Relaxed surfaces of YZrGa (I4/mmm)

Miller indices refer to the conventional cell with roughly a = 4.2 Å, c = 16.0 Å. A slab's termination, or an adsorbate's site, needn't be the most stable one. Unless it was free, the lattice is the bulk crystal's, which may come from another functional.

A (001) slab (4 Ga, 4 Y and 4 Zr atoms, net moment 1.9 μB), relaxed in r2SCAN:
12
Lattice="4.2306 0 0 0 4.2306 0 0 0 28.9099" pbc="T T F"
Y 0 0 7.718
Ga 2.115 2.115 8.391
Zr 2.115 0 10.422
Zr 0 2.115 10.422
Ga 2.115 2.115 12.509
Y 0 0 13.277
Y 2.115 2.115 15.633
Ga 0 0 16.401
Zr 2.115 0 18.488
Zr 0 2.115 18.488
Ga 0 0 20.519
Y 2.115 2.115 21.192
